Relaxed structures: R-3m KYS2(0001) on Fm-3m ThO2(111)

2 cells of KYS2(0001) on 2 of ThO2(111), with [11-20] along [10-1]; the film is strained by −1.8% and −1.8% in the plane and +1.4% along its normal. The learned potential PET-MAD placed the film on the substrate, for up to three pairs of terminations. DFT then relaxed up to 6 Å on each side of the interface, with the rest of the substrate held and the rest of the film rigid, and the same atoms of each slab alone.

The interface (6 K, 24 O, 12 S, 12 Th and 6 Y atoms), relaxed in r2SCAN+rVV10:
60
Lattice="3.9524 0 0 0 6.8458 0 0 0 56" pbc="T T F"
O 3.948 0.001 6.949
O 1.972 3.424 6.949
Th 1.973 1.14 7.684
Th 3.95 4.563 7.684
O 3.951 2.284 8.525
O 1.975 5.707 8.525
O 1.976 1.141 10.036
O 0 4.563 10.036
Th 3.95 2.282 10.854
Th 1.974 5.705 10.854
O 0 0 11.67
O 1.976 3.423 11.67
O 0 2.282 13.284
O 1.976 5.705 13.284
Th 0 0 14.091
Th 1.976 3.423 14.091
O 1.976 1.141 14.897
O 0 4.564 14.897
O 0 0 16.511
O 1.976 3.423 16.511
Th 1.976 1.141 17.318
Th 0 4.564 17.318
O 0 2.282 18.125
O 1.976 5.705 18.125
O 1.976 1.137 19.747
O 0 4.569 19.75
Th 0 2.283 20.551
Th 1.976 5.705 20.556
O 0 0.006 21.392
O 1.976 3.419 21.371
O 0 2.309 22.927
O 1.976 5.681 22.932
Th 1.976 3.417 23.743
Th 0 0.009 23.759
O 1.976 1.138 24.445
O 3.952 4.571 24.57
K 3.944 4.577 27.431
S 3.944 0.018 29.27
S 1.968 3.419 29.267
Y 3.944 2.268 30.778
Y 1.967 5.732 30.791
S 1.967 1.156 32.307
S 3.944 4.563 32.297
K 3.944 0.008 34.468
K 1.967 3.431 34.468
S 3.943 2.289 36.639
S 1.967 5.712 36.639
Y 1.968 1.149 38.154
Y 3.944 4.572 38.154
S 3.944 0.009 39.67
S 1.968 3.431 39.67
K 3.944 2.29 41.839
K 1.967 5.713 41.839
S 1.966 1.134 43.983
S 3.942 4.587 43.985
Y 3.942 0.024 45.521
Y 1.966 3.411 45.487
S 3.945 2.291 47.001
S 1.967 5.714 47.031
K 3.946 4.547 48.893

The strained slab of R-3m KYS2(0001) alone (6 K, 12 S and 6 Y atoms), relaxed in r2SCAN+rVV10:
24
Lattice="3.9524 0 0 0 6.8458 0 0 0 34.56" pbc="T T F"
K 3.941 4.602 6.565
S 3.94 0.022 8.413
S 1.964 3.438 8.392
Y 3.94 2.278 9.905
Y 1.964 5.743 9.931
S 1.964 1.172 11.434
S 3.94 4.569 11.429
K 3.94 0.018 13.594
K 1.964 3.441 13.594
S 3.939 2.299 15.766
S 1.963 5.722 15.766
Y 1.964 1.16 17.281
Y 3.94 4.582 17.281
S 3.94 0.019 18.796
S 1.964 3.442 18.796
K 3.94 2.3 20.965
K 1.964 5.723 20.965
S 1.962 1.145 23.109
S 3.939 4.597 23.112
Y 3.938 0.034 24.648
Y 1.962 3.421 24.613
S 3.941 2.301 26.127
S 1.963 5.724 26.157
K 3.942 4.557 28.019
